Relaxed point defects in HgAgVO4 (Pnma)

Each is one defect in a periodic cell, named by the atoms that it adds and removes. Nearby atoms may have rearranged, and its site needn't be the most stable one. Unless it was free, the lattice is the bulk crystal's, which may come from another functional.

Ag in place of one O atom (Ag17Hg16O63V16, charge -3), loosely relaxed in r2SCAN:
112
Lattice="10.2169 -7.1677 0 -10.2169 -7.1677 0 0 -7.1677 -10.8935" pbc="T T T"
Hg -0.003 -17.91 -10.858
V -6.998 -16.105 -10.883
Ag 6.436 -16.124 -10.872
V -3.242 -12.56 -10.875
Ag 3.718 -12.561 -10.868
Hg 10.158 -14.321 -10.819
V 6.972 -12.591 -10.717
Ag -3.67 -16.152 -10.584
O -1.489 -12.57 -10.635
O -1.529 -19.743 -10.365
O -3.879 -11.141 -10.155
O -3.902 -13.924 -10.07
O 6.264 -13.99 -10.003
O 6.255 -11.195 -9.998
O -1.478 -9.012 -9.995
O -1.248 -15.975 -9.875
O 3.632 -16.178 -9.402
O 3.727 -8.929 -9.236
O 1.121 -11.136 -9.081
O 1.26 -18.261 -9.023
O -8.902 -13.928 -9.04
O 1.202 -13.941 -8.955
O -6.472 -12.499 -8.639
O 3.533 -12.45 -8.516
V -8.202 -12.511 -8.438
V 1.787 -12.494 -8.271
V -1.926 -9 -8.314
V -1.749 -16.085 -8.2
Hg -5.036 -14.347 -8.169
Hg 5.031 -14.313 -8.18
Ag -1.404 -12.599 -8.209
Hg -5.05 -10.736 -8.244
Ag 1.326 -8.936 -8.216
Ag 1.501 -16.109 -8.14
Hg 5.199 -10.806 -8.12
O -3.496 -16.104 -7.942
O -3.676 -8.955 -7.914
Ag 9.145 -12.575 -7.675
O -1.182 -17.533 -7.593
O -1.316 -10.406 -7.579
O -1.21 -7.634 -7.618
O -1.13 -14.727 -7.329
O -3.654 -12.57 -7.129
O 6.382 -12.66 -6.945
O 1.342 -12.426 -6.587
O 3.81 -14.568 -6.366
O -6.298 -10.228 -6.406
O 4.166 -7.468 -6.229
O 4.577 -10.346 -6.083
O 2.069 -9.267 -6.114
Ag 1.255 -5.66 -5.936
O 1.548 -16.018 -5.784
Ag -6.295 -12.405 -5.575
Ag -3.864 -9.059 -5.553
V 3.63 -8.974 -5.554
V -6.952 -8.849 -5.598
Hg -0.004 -14.278 -5.461
Hg 0.012 -10.595 -5.531
Ag 6.818 -9.158 -5.531
V -3.234 -12.585 -5.442
Ag 3.478 -12.425 -5.442
V 6.819 -12.789 -5.279
Hg -0.377 -7.941 -5.243
O -1.742 -6.031 -5.166
O -1.497 -12.422 -5.137
Hg -0.253 -3.571 -5
O -3.729 -14.048 -4.734
O -4.125 -11.316 -4.707
O -4.26 -6.919 -4.545
O 6.596 -11.289 -4.411
O -1.527 -15.838 -4.224
O -2.151 -9.314 -4.081
O -6.46 -8.902 -3.944
O 3.696 -8.901 -3.814
O 1.261 -6.33 -3.663
O 1.069 -13.835 -3.529
O 1.114 -11.037 -3.408
O 3.489 -12.475 -3.074
Ag 1.364 -8.691 -3
O 3.822 -5.37 -2.969
O 1.629 -3.687 -2.959
Ag -1.325 -5.323 -2.883
Ag -1.552 -12.491 -2.793
Hg 5.166 -10.774 -2.824
Ag -8.774 -8.709 -2.788
Hg 5.171 -7.146 -2.817
V 1.754 -12.45 -2.745
Hg -5.088 -10.735 -2.651
V 8.308 -8.818 -2.564
Hg -5.253 -7.185 -2.632
V 2.05 -5.254 -2.595
V -2.117 -9.074 -2.418
O 6.55 -8.856 -2.312
O -1.295 -7.606 -2.042
O -1.249 -3.128 -1.951
O -3.842 -9.033 -1.946
O -1.261 -14.602 -1.8
O -1.343 -10.444 -1.698
O -3.711 -5.435 -1.63
O -3.637 -12.581 -1.499
O 1.347 -12.52 -1.057
O 3.988 -10.344 -0.965
O 1.473 -5.548 -0.968
O -6.385 -7.521 -0.779
O 3.931 -7.536 -0.832
O 3.807 -3.185 -0.721
O 1.54 -8.97 -0.557
V 3.268 -8.967 -0.195
O 1.467 -1.75 -0.219
Hg 0.037 -7.185 -0.122
Ag -6.572 -5.294 -0.128
Hg -0.009 -3.589 -0.12

Ag in place of one Hg atom (Ag17Hg15O64V16, charge -1), relaxed in r2SCAN:
112
Lattice="10.2169 -7.1677 0 -10.2169 -7.1677 0 0 -7.1677 -10.8935" pbc="T T T"
Ag 6.706 -16.126 -10.861
Ag -3.56 -16.14 -10.815
V 6.886 -12.569 -10.72
V -3.315 -12.549 -10.734
O -1.621 -19.746 -10.462
O -1.589 -12.555 -10.459
O -3.96 -13.974 -9.995
O 6.226 -13.993 -9.979
O -3.959 -11.126 -10.002
O 6.241 -11.132 -9.988
O -1.401 -16.12 -9.675
O -1.444 -9.017 -9.643
O 3.711 -16.126 -9.381
O 3.723 -8.942 -9.391
O 1.146 -18.259 -9.088
O 1.132 -13.95 -9.077
O 1.124 -11.095 -9.091
O -9.034 -13.908 -9.018
O -6.67 -12.511 -8.581
O 3.502 -12.525 -8.625
V 1.777 -12.519 -8.352
V -8.415 -12.508 -8.309
Ag 1.455 -8.902 -8.324
Ag 1.525 -16.119 -8.248
Hg -5.117 -14.33 -8.184
Hg 5.096 -14.342 -8.171
Hg -5.108 -10.746 -8.175
Hg 5.108 -10.747 -8.185
Ag -1.56 -12.564 -8.111
Ag 8.696 -12.579 -8.125
V -1.796 -16.133 -8.004
V -1.814 -8.994 -7.979
O -3.525 -16.12 -7.725
O -3.543 -8.987 -7.69
O -1.162 -17.568 -7.285
O -1.139 -14.714 -7.26
O -1.147 -7.561 -7.263
O -1.16 -10.42 -7.24
O 6.514 -12.565 -6.957
O -3.703 -12.543 -6.938
O 1.384 -12.525 -6.68
O 1.366 -5.331 -6.627
O 3.958 -14.686 -6.358
O 3.976 -10.373 -6.373
O 3.968 -7.521 -6.356
O -6.251 -10.364 -6.336
O 1.584 -16.12 -5.894
O 1.597 -8.95 -5.932
V 3.317 -8.95 -5.637
V -6.906 -8.942 -5.613
Ag -6.668 -12.531 -5.526
Ag 3.556 -12.528 -5.549
Hg 0.018 -7.159 -5.472
Hg -0.021 -14.345 -5.43
Hg 0 -10.752 -5.447
Hg 10.216 -10.753 -5.45
Ag 6.664 -8.973 -5.374
V -3.318 -12.552 -5.261
V 6.903 -12.562 -5.283
Ag -3.557 -8.976 -5.348
O -1.598 -12.554 -4.965
O -1.587 -5.386 -5.002
O 6.249 -11.14 -4.56
O -3.97 -13.983 -4.544
O -3.978 -11.131 -4.524
O -3.961 -6.819 -4.537
O -1.369 -16.175 -4.273
O -1.385 -8.979 -4.217
O 3.703 -8.958 -3.961
O -6.517 -8.94 -3.939
O 1.161 -11.083 -3.656
O 1.146 -13.943 -3.639
O 1.133 -6.79 -3.639
O 1.161 -3.936 -3.614
O 3.542 -12.52 -3.207
O 3.522 -5.388 -3.174
V 1.813 -12.512 -2.92
V 1.793 -5.372 -2.895
Ag -8.707 -8.928 -2.773
Ag 1.558 -8.936 -2.789
Hg -5.11 -10.761 -2.712
Hg 5.106 -10.759 -2.722
Hg -5.101 -7.166 -2.725
Hg 5.117 -7.173 -2.713
Ag -1.46 -12.606 -2.573
V 8.412 -8.998 -2.592
Ag -1.528 -5.392 -2.648
V -1.778 -8.988 -2.545
O -3.503 -8.98 -2.273
O 6.668 -8.993 -2.318
O 9.034 -7.6 -1.882
O -1.127 -10.414 -1.807
O -1.132 -7.558 -1.818
O -1.15 -3.249 -1.813
O -3.727 -12.567 -1.507
O -3.715 -5.381 -1.516
O 1.443 -12.493 -1.256
O 1.398 -5.386 -1.224
O -6.241 -10.375 -0.909
O 3.957 -10.381 -0.896
O -6.229 -7.514 -0.916
O 3.957 -7.534 -0.902
O 1.586 -8.952 -0.44
O 1.619 -1.763 -0.436
V 3.312 -8.958 -0.163
V -6.887 -8.94 -0.176
Ag 3.559 -5.368 -0.084
Hg 0.008 -10.815 0
Ag -10.215 -7.17 -0.005
Hg -0.001 -7.169 0
Ag -6.702 -5.38 -0.04
Hg -0.011 -3.524 -0.006

Ag in place of one V atom (Ag17Hg16O64V15, charge -4), loosely relaxed in r2SCAN:
112
Lattice="10.2169 -7.1677 0 -10.2169 -7.1677 0 0 -7.1677 -10.8935" pbc="T T T"
Hg 0.129 -14.331 -10.814
Hg 0.123 -10.774 -10.85
V 6.909 -12.568 -10.71
O -1.609 -19.797 -10.564
O -1.286 -12.534 -10.632
Ag -7.197 -12.408 -10.516
O -3.713 -13.923 -10.349
O -3.707 -11.146 -10.324
O 6.31 -13.996 -9.92
O 6.39 -11.127 -9.876
O -8.622 -14.388 -9.778
O -1.528 -15.876 -9.712
O -1.484 -9.128 -9.711
O 1.225 -18.189 -9.357
O 3.724 -15.996 -9.377
O 3.7 -9.093 -9.345
O 1.171 -14.025 -8.787
O 1.093 -11.194 -8.817
O 3.559 -12.539 -8.576
O -6.236 -12.52 -8.431
Hg -5.024 -14.206 -8.27
Ag -1.427 -12.528 -8.265
Hg 5.074 -14.365 -8.151
V 1.842 -12.581 -8.165
Hg -5.001 -10.84 -8.246
Hg 5.092 -10.719 -8.166
Ag 1.48 -16.419 -8.141
V -1.963 -15.982 -8.069
Ag -9.007 -13.048 -8.138
Ag 8.638 -12.512 -8.114
V -1.929 -9.044 -8.071
Ag 1.552 -8.729 -8.131
O -3.741 -15.867 -7.811
O -3.705 -9.168 -7.801
O -1.483 -17.479 -7.421
O -1.421 -7.564 -7.407
O -1.237 -14.671 -7.218
O -1.212 -10.373 -7.236
O -3.366 -12.531 -6.964
O 6.406 -12.563 -6.929
O 1.514 -12.56 -6.462
O 3.943 -10.318 -6.351
O 3.933 -14.746 -6.331
O -6.325 -10.382 -6.163
O 3.911 -7.516 -6.141
O 0.895 -5.34 -6.08
Ag -6.987 -12.534 -5.908
O 1.531 -8.933 -5.858
O 1.527 -16.131 -5.812
Hg 0.038 -14.332 -5.488
Ag 3.71 -12.527 -5.529
Hg 0.038 -10.743 -5.521
V -6.948 -8.957 -5.518
V 3.27 -8.947 -5.527
Hg 10.072 -10.741 -5.399
Ag 6.494 -9.004 -5.411
Ag -3.703 -8.901 -5.384
V -3.15 -12.537 -5.288
Hg -0.113 -7.131 -5.337
V 6.732 -12.55 -5.232
O -1.442 -12.543 -4.881
O -1.797 -5.376 -4.919
O -3.841 -13.978 -4.615
O -3.834 -11.096 -4.617
O 6.081 -11.1 -4.55
O -4.141 -6.817 -4.512
O 8.883 -9.103 -4.324
O -1.281 -8.803 -4.292
O 3.687 -9.022 -3.847
O -6.507 -8.914 -3.839
O 1.147 -11.104 -3.686
O 1.163 -13.999 -3.624
O 1.207 -6.825 -3.31
O 1.074 -4.034 -3.282
O 3.562 -12.528 -3.225
O 3.594 -5.328 -3.192
V 1.831 -12.534 -2.971
Hg -5.129 -10.745 -2.852
Ag -8.753 -8.951 -2.861
Hg 5.06 -7.128 -2.889
Ag 1.486 -9.053 -2.782
V 1.899 -5.401 -2.678
Ag -1.195 -5.34 -2.681
Ag -1.578 -12.48 -2.561
Hg 5.073 -10.775 -2.596
V 8.373 -8.983 -2.647
V -1.781 -8.899 -2.612
Hg -5.146 -7.14 -2.569
O 6.647 -8.928 -2.454
O -3.509 -8.978 -2.444
O -1.223 -14.708 -1.88
O -1.129 -10.307 -1.806
O -1.258 -7.511 -1.81
O -3.523 -5.35 -1.829
O -1.299 -3.168 -1.806
O -3.791 -12.526 -1.477
O 1.473 -12.493 -1.331
O 1.671 -5.425 -0.959
O 4.225 -7.534 -0.891
O 3.913 -10.37 -0.809
O -5.908 -10.28 -0.822
O -6.338 -7.516 -0.818
O 1.714 -2.251 -0.615
O 1.692 -8.633 -0.518
V 3.386 -8.853 -0.156
Hg -10.146 -7.297 -0.226
V -3.066 -5.363 -0.155
V -6.867 -9.015 -0.127
Hg -0.003 -10.65 -0.027
Ag -3.638 -9.011 -0.012
Ag 6.595 -8.917 -0.016
Ag 3.822 -5.323 -0.021

Ag in place of one V atom (Ag17Hg16O64V15, charge -3, atomic moments summing to 0.9 μB), relaxed in r2SCAN:
112
Lattice="10.2169 -7.1677 0 -10.2169 -7.1677 0 0 -7.1677 -10.8935" pbc="T T T"
Ag -3.62 -16.178 -10.892
Hg 0.134 -10.781 -10.857
Hg -0.028 -17.882 -10.814
Hg 0.135 -14.328 -10.834
V 6.895 -12.576 -10.72
O -1.269 -12.522 -10.641
O -1.618 -19.809 -10.531
Ag -7.197 -12.429 -10.497
O -3.684 -13.925 -10.357
O -3.69 -11.142 -10.333
O 6.266 -14.001 -9.951
O 6.368 -11.13 -9.905
O -1.465 -15.918 -9.714
O -8.707 -14.308 -9.732
O -1.437 -9.095 -9.712
O 3.705 -16.025 -9.365
O 3.679 -9.088 -9.363
O 1.194 -18.233 -9.19
O 1.186 -13.983 -8.81
O 1.151 -11.133 -8.811
O -6.217 -12.52 -8.497
O 3.573 -12.529 -8.543
Hg -5.005 -14.205 -8.288
Ag -1.42 -12.534 -8.266
Hg -4.985 -10.835 -8.257
Ag 1.486 -16.304 -8.177
Hg 5.066 -14.379 -8.152
Ag -9.066 -13.028 -8.15
V 1.853 -12.546 -8.157
Hg 5.093 -10.704 -8.174
Ag 1.553 -8.701 -8.155
V -1.944 -15.991 -8.074
Ag 8.554 -12.519 -8.092
V -1.91 -9.039 -8.074
O -3.727 -15.867 -7.841
O -3.691 -9.162 -7.82
O -1.486 -17.486 -7.404
O -1.394 -7.566 -7.387
O -1.2 -10.375 -7.255
O -1.214 -14.681 -7.235
O -3.378 -12.54 -6.987
O 6.391 -12.572 -6.93
O 1.497 -12.544 -6.458
O 3.944 -10.297 -6.358
O 3.927 -14.745 -6.325
O -6.374 -10.384 -6.199
O 3.865 -7.493 -6.178
O 0.909 -5.34 -6.143
Ag -6.94 -12.522 -5.895
O 1.51 -8.935 -5.896
O 1.51 -16.102 -5.78
Hg 0.048 -14.316 -5.455
Ag 3.711 -12.516 -5.525
Hg 0.044 -10.745 -5.499
V -6.958 -8.957 -5.517
V 3.254 -8.931 -5.544
Hg 10.089 -10.739 -5.416
Ag 6.483 -9.007 -5.419
Ag -3.697 -8.908 -5.383
V -3.15 -12.545 -5.31
Hg -0.121 -7.133 -5.315
V 6.743 -12.555 -5.237
O -1.433 -12.55 -4.907
O -1.778 -5.373 -4.936
O -3.845 -13.978 -4.633
O -3.831 -11.101 -4.643
O 6.085 -11.106 -4.561
O -4.115 -6.829 -4.517
O 8.884 -9.091 -4.339
O -1.26 -8.852 -4.258
O 3.679 -9.002 -3.868
O -6.485 -8.933 -3.849
O 1.16 -11.115 -3.64
O 1.171 -13.982 -3.549
O 1.217 -6.829 -3.339
O 1.101 -4.035 -3.312
O 3.579 -12.532 -3.214
O 3.608 -5.345 -3.169
V 1.856 -12.526 -2.913
Hg -5.116 -10.756 -2.863
Ag -8.751 -8.966 -2.869
Hg 5.06 -7.142 -2.878
Ag 1.484 -9.038 -2.776
V 8.37 -8.967 -2.668
V 1.905 -5.407 -2.689
Ag -1.191 -5.328 -2.682
Ag -1.597 -12.428 -2.591
Hg 5.082 -10.774 -2.601
V -1.764 -8.922 -2.58
Hg -5.118 -7.148 -2.578
O 6.639 -8.921 -2.462
O -3.495 -9.012 -2.418
O -1.236 -14.676 -1.919
O -1.255 -7.508 -1.812
O -3.513 -5.348 -1.838
O -1.286 -3.141 -1.824
O -1.095 -10.306 -1.742
O -3.772 -12.54 -1.493
O 1.52 -12.462 -1.252
O 1.644 -5.431 -0.972
O 4.117 -7.548 -0.901
O -5.981 -10.357 -0.845
O 3.923 -10.378 -0.808
O -6.309 -7.563 -0.835
O 1.67 -2.169 -0.578
O 1.625 -8.758 -0.456
Hg 0.031 -14.444 -0.256
V -6.867 -9.049 -0.152
V -3.049 -5.36 -0.165
V 3.346 -8.889 -0.144
Ag 6.611 -8.92 -0.013
Ag 3.797 -5.364 -0.001

Ag in place of one V atom (Ag17Hg16O64V15, charge -5, atomic moments summing to 0.8 μB), loosely relaxed in r2SCAN:
112
Lattice="10.2169 -7.1677 0 -10.2169 -7.1677 0 0 -7.1677 -10.8935" pbc="T T T"
Ag -3.682 -16.165 -10.886
Hg 0.118 -14.342 -10.819
V 6.906 -12.581 -10.727
O -1.615 -19.829 -10.56
O -1.287 -12.523 -10.635
Ag -7.208 -12.434 -10.516
O -3.713 -13.906 -10.317
O -3.717 -11.144 -10.303
O 6.278 -14.002 -9.946
O 6.391 -11.137 -9.9
O -1.508 -9.164 -9.772
O -1.553 -15.864 -9.749
O -8.616 -14.439 -9.741
O 1.195 -18.246 -9.35
O 3.673 -16.018 -9.349
O 3.671 -9.139 -9.33
O 1.15 -14.012 -8.797
O 1.062 -11.183 -8.839
O 3.54 -12.527 -8.61
O -6.293 -12.512 -8.403
Hg -5.083 -14.195 -8.261
Ag -1.419 -12.509 -8.259
Hg 5.064 -14.362 -8.173
V 1.827 -12.57 -8.191
Hg -5.042 -10.847 -8.236
Hg 5.107 -10.737 -8.171
V -2.015 -15.962 -8.109
Ag -8.983 -13.118 -8.097
Ag 8.67 -12.492 -8.108
V -1.968 -9.056 -8.132
Ag 1.535 -8.837 -8.111
Ag 1.496 -16.674 -7.964
O -3.793 -15.846 -7.845
O -3.74 -9.183 -7.83
O -1.565 -17.463 -7.466
O -1.488 -7.559 -7.503
O -1.236 -10.356 -7.257
O -1.277 -14.667 -7.242
O -3.379 -12.529 -6.965
O 6.353 -12.549 -6.936
O 1.533 -12.537 -6.481
O 4.025 -14.705 -6.3
O 4.03 -10.312 -6.314
O -6.251 -10.344 -6.096
O 3.959 -7.504 -6.073
O 0.945 -5.145 -6.132
Ag -7.012 -12.517 -5.854
O 1.613 -16.024 -5.829
O 1.613 -9 -5.816
Hg 0.054 -14.309 -5.542
Ag 3.704 -12.503 -5.507
Hg 0.015 -10.695 -5.517
V 3.34 -8.957 -5.481
V -6.875 -8.903 -5.486
Hg -0.001 -7.116 -5.483
Hg 10.046 -10.655 -5.396
Ag 6.528 -8.998 -5.428
Ag -3.591 -8.881 -5.413
V -3.128 -12.534 -5.293
V 6.734 -12.548 -5.244
O -1.786 -5.394 -5.018
O -1.409 -12.542 -4.915
O -3.799 -13.971 -4.601
O -3.794 -11.093 -4.61
O 6.133 -11.092 -4.516
O -4.109 -6.811 -4.493
O -1.373 -16.182 -4.334
O -1.373 -8.896 -4.251
O 3.721 -9.038 -3.79
O -6.492 -8.853 -3.794
O 1.14 -11.112 -3.672
O 1.153 -13.989 -3.631
O 1.261 -6.814 -3.342
O 1.12 -4.028 -3.265
O 3.563 -12.534 -3.205
O 3.641 -5.317 -3.162
V 1.825 -12.537 -2.962
Hg -5.113 -10.724 -2.862
Ag -8.774 -8.943 -2.897
Hg 5.06 -7.126 -2.879
Ag 1.446 -9.037 -2.803
Ag -1.192 -5.372 -2.787
V 8.361 -8.96 -2.65
V 1.927 -5.402 -2.674
Ag -1.535 -12.49 -2.582
Hg 5.08 -10.776 -2.58
V -1.811 -8.92 -2.584
Hg -5.131 -7.119 -2.542
O -3.549 -8.977 -2.377
O 6.635 -8.896 -2.429
O 9.006 -7.544 -1.857
O -1.303 -3.187 -1.882
O -1.149 -10.327 -1.773
O -1.237 -7.506 -1.84
O -3.52 -5.347 -1.812
O -3.773 -12.54 -1.499
O 1.456 -12.509 -1.321
O 1.662 -5.449 -0.955
O 4.184 -7.563 -0.868
O 3.906 -10.392 -0.788
O -5.928 -10.273 -0.821
O -6.329 -7.514 -0.774
O 1.702 -2.243 -0.645
O 1.662 -8.677 -0.518
Hg -10.147 -7.311 -0.186
V -6.885 -9.017 -0.114
V 3.352 -8.881 -0.133
V -3.065 -5.356 -0.137
Hg -0.028 -10.658 -0.007
Ag 6.565 -8.927 -0.028
Ag 3.82 -5.325 -0.045
Hg 0.124 -3.618 -0.018

Hg in place of one O atom (Ag16Hg17O63V16, charge +2), loosely relaxed in r2SCAN:
112
Lattice="10.2169 -7.1677 0 -10.2169 -7.1677 0 0 -7.1677 -10.8935" pbc="T T T"
Ag -3.458 -16.16 -10.856
V -3.292 -12.582 -10.86
Hg 0.088 -17.931 -10.773
Ag 6.599 -16.086 -10.826
V 6.927 -12.453 -10.746
O -1.548 -19.482 -10.47
O -1.576 -12.567 -10.52
O -3.94 -11.127 -10.241
O -3.969 -13.985 -10.077
O 6.398 -13.926 -10.023
O 6.169 -11.103 -9.988
O -1.355 -16.237 -9.67
O -1.475 -9.052 -9.615
O 3.878 -16.151 -9.397
O 3.579 -8.907 -9.41
O 1.054 -13.894 -9.236
O 1.125 -11.129 -9.132
O 1.531 -17.928 -8.722
O -6.394 -12.302 -8.654
O 3.488 -12.598 -8.638
Hg 1.003 -6.534 -8.586
V 1.756 -12.554 -8.395
Hg -5.065 -14.426 -8.306
Hg 5.066 -14.359 -8.28
Ag 1.396 -15.772 -8.16
Ag -1.417 -12.655 -8.173
Ag 8.521 -12.613 -8.115
Hg -4.502 -10.847 -8.092
Hg 5.08 -10.799 -8.141
Ag 1.693 -9.202 -8.144
V -1.762 -16.225 -7.999
V -1.784 -9.005 -7.951
O -3.482 -16.226 -7.736
V -7.537 -11.452 -7.699
O -3.534 -8.906 -7.626
O -1.102 -14.799 -7.288
O -1.023 -7.597 -7.269
O -1.105 -17.663 -7.249
O -1.191 -10.468 -7.25
O -3.664 -12.655 -6.988
O 6.424 -12.632 -7.014
O -8.406 -12.58 -6.718
O 1.299 -12.596 -6.736
O -6.555 -10.405 -6.575
O 4.086 -7.713 -6.503
O 3.883 -14.716 -6.4
O 3.85 -10.516 -6.377
O 1.589 -8.898 -5.902
O 1.515 -16.01 -5.744
V 3.323 -9.032 -5.658
V -6.989 -8.919 -5.631
Ag 3.415 -12.635 -5.493
Hg -0.122 -14.299 -5.353
Hg -0.034 -10.776 -5.44
Hg 10.077 -10.748 -5.383
Ag 6.581 -8.928 -5.391
V -3.353 -12.575 -5.276
V 6.832 -12.589 -5.333
Ag -3.758 -8.941 -5.262
Ag -6.602 -13.087 -5.233
Hg -0.125 -7.289 -5.249
O -1.648 -5.494 -5.074
O -1.647 -12.565 -4.927
O -4.065 -11.143 -4.655
O 6.256 -11.127 -4.629
O -4.091 -6.787 -4.557
O -4.062 -13.956 -4.515
O -1.453 -16.08 -4.255
O -1.475 -9.02 -4.32
O -6.436 -9.011 -4.027
O 3.742 -8.979 -4.001
O 1.152 -11.063 -3.668
O 1.101 -3.943 -3.707
O 1.109 -13.9 -3.552
O 1.202 -6.811 -3.59
O 3.499 -12.502 -3.159
O 3.512 -5.301 -3.093
V 1.777 -12.468 -2.863
Ag -8.682 -8.935 -2.87
V 1.767 -5.332 -2.897
Hg 5.124 -10.78 -2.769
Hg -5.075 -10.762 -2.703
Ag 1.652 -8.976 -2.72
Hg -5.135 -7.159 -2.684
Ag -1.539 -5.344 -2.719
Ag -1.441 -12.512 -2.555
V -1.832 -8.99 -2.619
V 8.364 -8.944 -2.577
Hg 5.128 -7.16 -2.612
O -3.564 -8.992 -2.305
O 6.635 -8.972 -2.307
O -1.154 -10.353 -1.886
O -1.161 -7.542 -1.928
O -1.201 -3.204 -1.871
O 8.99 -7.528 -1.813
O -3.68 -5.446 -1.645
O -3.722 -12.475 -1.522
O 1.388 -12.403 -1.179
O 1.339 -5.3 -1.245
O -6.27 -10.37 -0.891
O 3.967 -10.363 -0.942
O -6.334 -7.513 -0.928
O 3.854 -7.526 -0.897
O 1.535 -1.833 -0.559
O 1.566 -9.082 -0.316
V -6.97 -8.958 -0.213
Hg -0.013 -7.201 -0.16
V 3.332 -8.994 -0.128
Ag -6.682 -5.362 -0.06
Ag 3.539 -5.34 -0.1
Hg -0.052 -3.576 -0.047
Hg -0.018 -0.031 -0.029

Hg in place of one O atom (Ag16Hg17O63V16, charge -2), loosely relaxed in r2SCAN:
112
Lattice="10.2169 -7.1677 0 -10.2169 -7.1677 0 0 -7.1677 -10.8935" pbc="T T T"
Hg 0.049 -14.333 -10.863
Ag 3.621 -12.538 -10.869
Hg 0.039 -10.759 -10.865
Ag 6.506 -16.102 -10.76
V 6.854 -12.535 -10.786
Ag -3.719 -16.126 -10.746
O -1.344 -12.552 -10.674
O -1.626 -19.702 -10.49
O -3.772 -13.901 -10.498
O -3.741 -11.155 -10.529
O 6.197 -13.961 -10.073
O 6.19 -11.112 -10.077
O -1.338 -16.151 -9.763
O -1.345 -8.947 -9.749
O 3.515 -15.871 -9.393
O 3.491 -9.209 -9.396
O 1.242 -18.242 -9.223
O -9.036 -14.03 -9.203
O 1.163 -13.95 -8.9
O 1.156 -11.146 -8.907
O 3.564 -12.541 -8.512
Ag -1.721 -12.549 -8.376
Hg -6.318 -12.604 -8.346
V -8.905 -12.549 -8.34
Hg 5.059 -14.351 -8.151
V 1.82 -12.545 -8.19
Hg 5.043 -10.721 -8.158
V -1.607 -16.23 -8.062
Ag 1.619 -16.169 -8.073
Hg -4.636 -14.69 -8.078
Ag 8.669 -12.538 -8.131
Hg -4.687 -10.468 -8.131
V -1.642 -8.878 -8.052
Ag 1.594 -8.933 -8.073
O -3.269 -16.559 -7.674
O -3.324 -8.605 -7.696
O -0.753 -17.57 -7.4
O -0.834 -7.522 -7.372
O -1.165 -14.732 -7.34
O -1.172 -10.369 -7.332
O 6.535 -12.548 -7.134
O -3.31 -12.552 -6.799
O 1.176 -5.378 -6.639
O 1.422 -12.541 -6.501
O 3.903 -14.761 -6.29
O 3.898 -10.302 -6.29
O -6.434 -10.395 -5.942
O 3.76 -7.504 -5.927
O 1.482 -16.068 -5.701
O 1.464 -9.013 -5.704
Hg -0.038 -14.306 -5.486
Ag -6.573 -12.53 -5.549
Ag 3.656 -12.531 -5.48
Hg -0.045 -10.781 -5.476
V 6.905 -12.546 -5.438
Ag -3.713 -8.999 -5.401
V 3.208 -8.994 -5.389
V -6.991 -8.91 -5.393
Ag 6.49 -8.927 -5.4
Hg -0.028 -7.179 -5.34
Hg -0.018 -3.566 -5.339
V -3.156 -12.549 -5.137
O -1.565 -5.367 -5.129
O -1.43 -12.549 -4.777
O 6.224 -11.143 -4.74
O -3.977 -6.787 -4.739
O -3.888 -13.997 -4.503
O -3.887 -11.101 -4.507
O -1.425 -16.158 -4.296
O -1.427 -8.935 -4.288
O 3.679 -9.147 -3.719
O -6.52 -8.766 -3.721
O 1.15 -13.944 -3.598
O 1.147 -11.141 -3.591
O 1.159 -6.781 -3.512
O 1.163 -3.957 -3.507
O 3.551 -12.539 -3.068
O 3.551 -5.37 -3.143
V 1.786 -12.544 -2.849
Hg -5.121 -10.723 -2.751
Ag 1.403 -8.996 -2.809
Ag -8.8 -8.913 -2.81
Hg 5.091 -7.194 -2.754
Ag -1.322 -5.378 -2.786
V 1.843 -5.371 -2.792
Hg 5.114 -10.777 -2.712
Hg -5.103 -7.142 -2.71
V 8.352 -9.005 -2.625
V -1.864 -8.917 -2.616
Ag -1.474 -12.539 -2.484
O 6.618 -9.031 -2.353
O -3.598 -8.893 -2.338
O -3.618 -5.385 -2.008
O 8.98 -7.584 -1.857
O -1.22 -7.517 -1.89
O -1.223 -3.234 -1.893
O -1.231 -10.333 -1.847
O -3.752 -12.54 -1.564
O 1.305 -12.547 -1.195
O 1.485 -5.375 -1.107
O -6.299 -10.394 -0.956
O 3.923 -7.514 -0.956
O 3.848 -10.363 -0.747
O -6.389 -7.548 -0.749
O 1.469 -8.847 -0.491
O 1.453 -1.904 -0.496
Ag -6.546 -5.371 -0.276
V -3.091 -5.375 -0.317
V -7.024 -9.038 -0.165
V 3.211 -8.875 -0.162
Hg -0.041 -10.723 -0.06
Hg 10.149 -7.202 -0.061
